Relaxed structures: Fm-3m PbSe(110) on P21/m ZrSe3(001)

3 cells of PbSe(110) on 4 of ZrSe3(001), with [1-1-2] along [010]; the film is strained by +1.8% and −0.1% in the plane and −0.8% along its normal. The learned potential PET-MAD placed the film on the substrate, for up to three pairs of terminations. DFT then relaxed up to 6 Å on each side of the interface, with the rest of the substrate held and the rest of the film rigid, and the same atoms of each slab alone.

The interface (33 Pb, 105 Se and 24 Zr atoms), relaxed in r2SCAN+rVV10:
162
Lattice="7.522 0 0 0 10.8353 0 0 0 64" pbc="T T F"
Se 0.933 2.155 7.11
Se 4.694 2.155 7.11
Se 0.942 5.233 7.085
Se 4.703 5.233 7.085
Se 0.933 7.573 7.11
Se 4.694 7.573 7.11
Se 0.942 10.65 7.085
Se 4.703 10.65 7.085
Zr 2.818 0.978 8.73
Zr 6.579 0.978 8.73
Zr 2.818 6.396 8.73
Zr 6.579 6.396 8.73
Se 2.821 3.69 9.717
Se 6.582 3.69 9.717
Se 2.821 9.107 9.717
Se 6.582 9.107 9.717
Se 0.939 0.977 10.713
Se 4.7 0.977 10.713
Se 0.939 6.395 10.713
Se 4.7 6.395 10.713
Zr 0.94 3.688 11.699
Zr 4.701 3.688 11.699
Zr 0.94 9.106 11.699
Zr 4.701 9.106 11.699
Se 2.821 2.49 13.303
Se 6.582 2.49 13.303
Se 2.821 7.908 13.303
Se 6.582 7.908 13.303
Se 2.821 4.844 13.36
Se 6.582 4.844 13.36
Se 2.821 10.261 13.36
Se 6.582 10.261 13.36
Se 0.94 1.056 16.54
Se 4.701 1.056 16.54
Se 0.94 6.474 16.54
Se 4.701 6.474 16.54
Se 0.94 3.41 16.597
Se 4.701 3.41 16.597
Se 0.94 8.828 16.597
Se 4.701 8.828 16.597
Zr 2.821 2.211 18.201
Zr 6.582 2.211 18.201
Zr 2.821 7.629 18.201
Zr 6.582 7.629 18.201
Se 2.821 4.924 19.174
Se 6.582 4.924 19.174
Se 2.821 10.342 19.174
Se 6.582 10.342 19.174
Se 0.94 2.209 20.19
Se 4.701 2.209 20.19
Se 0.94 7.627 20.19
Se 4.701 7.627 20.19
Zr 0.94 4.922 21.163
Zr 4.701 4.922 21.163
Zr 0.94 10.34 21.163
Zr 4.701 10.34 21.163
Se 2.821 0.66 22.824
Se 6.582 0.66 22.824
Se 2.821 3.724 22.767
Se 6.582 3.724 22.767
Se 2.821 6.078 22.824
Se 6.582 6.078 22.824
Se 2.821 9.141 22.767
Se 6.582 9.141 22.767
Se 0.94 2.29 26.004
Se 4.701 2.29 26.004
Se 0.94 7.708 26.004
Se 4.701 7.708 26.004
Se 0.94 4.644 26.061
Se 4.701 4.644 26.061
Se 0.94 10.062 26.061
Se 4.701 10.062 26.061
Zr 2.821 3.445 27.666
Zr 6.582 3.445 27.666
Zr 2.821 8.863 27.666
Zr 6.582 8.863 27.666
Se 2.82 0.744 28.644
Se 6.581 0.733 28.639
Se 6.578 6.142 28.639
Se 2.822 6.17 28.632
Se 0.938 3.439 29.655
Se 4.703 3.445 29.655
Se 0.941 8.861 29.655
Se 4.699 8.861 29.656
Zr 0.932 0.735 30.632
Zr 4.705 0.739 30.63
Zr 0.947 6.147 30.619
Zr 4.692 6.156 30.628
Se 2.813 4.889 32.123
Se 6.596 7.394 32.148
Se 6.596 1.968 32.195
Se 2.81 10.316 32.171
Se 6.564 10.454 32.332
Se 2.829 1.833 32.373
Se 6.568 5.046 32.379
Se 2.819 7.229 32.399
Se 5.466 7.949 35.55
Se 0.494 0.722 35.558
Pb 5.253 2.722 35.551
Se 2.97 4.351 35.584
Pb 0.258 6.33 35.552
Pb 2.777 9.913 35.606
Se 6.696 4.396 37.445
Se 4.202 0.797 37.493
Pb 1.636 2.591 37.486
Pb 4.15 6.22 37.491
Se 1.666 7.987 37.511
Pb 6.655 9.825 37.471
Se 0.508 0.7 39.836
Pb 5.388 2.615 39.838
Se 3.015 4.314 39.844
Pb 0.377 6.23 39.839
Se 5.526 7.928 39.841
Pb 2.884 9.838 39.839
Se 4.232 0.737 41.904
Pb 1.724 2.543 41.904
Se 6.739 4.349 41.904
Pb 4.232 6.155 41.904
Se 1.724 7.961 41.904
Pb 6.739 9.767 41.904
Se 0.471 0.737 44.058
Pb 5.485 2.543 44.058
Se 2.978 4.349 44.058
Pb 0.471 6.155 44.058
Se 5.485 7.961 44.058
Pb 2.978 9.767 44.058
Se 4.232 0.737 46.212
Pb 1.724 2.543 46.212
Se 6.739 4.349 46.212
Pb 4.232 6.155 46.212
Se 1.724 7.961 46.212
Pb 6.739 9.767 46.212
Se 0.471 0.737 48.367
Pb 5.485 2.543 48.367
Se 2.978 4.349 48.367
Pb 0.471 6.155 48.367
Se 5.485 7.961 48.367
Pb 2.978 9.767 48.367
Se 4.232 0.737 50.521
Pb 1.724 2.543 50.521
Se 6.739 4.349 50.521
Pb 4.232 6.155 50.521
Se 1.724 7.961 50.521
Pb 6.739 9.767 50.521
Se 0.528 0.686 52.586
Pb 5.411 2.606 52.586
Se 3.035 4.298 52.586
Pb 0.397 6.218 52.586
Se 5.542 7.91 52.586
Pb 2.904 9.83 52.586
Se 4.229 0.752 54.953
Pb 1.703 2.552 54.971
Se 6.736 4.364 54.953
Pb 4.21 6.164 54.971
Se 1.722 7.976 54.953
Pb 6.718 9.775 54.971
Se 0.532 0.677 56.897
Pb 5.308 2.688 56.857
Se 3.039 4.288 56.897
Pb 0.293 6.299 56.857
Se 5.547 7.9 56.897
Pb 2.801 9.911 56.857

The strained slab of Fm-3m PbSe(110) alone (33 Pb and 33 Se atoms), relaxed in r2SCAN+rVV10:
66
Lattice="7.522 0 0 0 10.8353 0 0 0 34.56" pbc="T T F"
Se 0.495 0.685 6.595
Pb 5.275 2.699 6.641
Se 3.001 4.296 6.594
Pb 0.258 6.308 6.633
Se 5.509 7.908 6.593
Pb 2.768 9.925 6.637
Se 4.192 0.764 8.544
Pb 1.664 2.56 8.521
Se 6.702 4.377 8.543
Pb 4.172 6.17 8.521
Se 1.685 7.986 8.543
Pb 6.678 9.784 8.52
Se 0.501 0.686 10.905
Pb 5.373 2.619 10.904
Se 3.006 4.298 10.906
Pb 0.357 6.23 10.906
Se 5.516 7.909 10.905
Pb 2.865 9.841 10.905
Se 4.195 0.746 12.974
Pb 1.688 2.552 12.974
Se 6.703 4.358 12.974
Pb 4.195 6.163 12.974
Se 1.688 7.969 12.974
Pb 6.703 9.775 12.974
Se 0.434 0.746 15.129
Pb 5.449 2.552 15.129
Se 2.942 4.358 15.129
Pb 0.434 6.163 15.129
Se 5.449 7.969 15.129
Pb 2.942 9.775 15.129
Se 4.195 0.746 17.283
Pb 1.688 2.552 17.283
Se 6.703 4.358 17.283
Pb 4.195 6.163 17.283
Se 1.688 7.969 17.283
Pb 6.703 9.775 17.283
Se 0.434 0.746 19.437
Pb 5.449 2.552 19.437
Se 2.942 4.358 19.437
Pb 0.434 6.163 19.437
Se 5.449 7.969 19.437
Pb 2.942 9.775 19.437
Se 4.195 0.746 21.591
Pb 1.688 2.552 21.591
Se 6.703 4.358 21.591
Pb 4.195 6.163 21.591
Se 1.688 7.969 21.591
Pb 6.703 9.775 21.591
Se 0.492 0.695 23.657
Pb 5.375 2.615 23.657
Se 2.999 4.306 23.657
Pb 0.36 6.226 23.657
Se 5.506 7.918 23.657
Pb 2.868 9.838 23.657
Se 4.193 0.761 26.024
Pb 1.667 2.56 26.042
Se 6.7 4.372 26.024
Pb 4.174 6.172 26.042
Se 1.685 7.984 26.024
Pb 6.681 9.784 26.042
Pb 5.272 2.696 27.928
Pb 0.257 6.308 27.928
Pb 2.764 9.92 27.928
Se 0.496 0.685 27.967
Se 3.003 4.297 27.967
Se 5.511 7.909 27.967
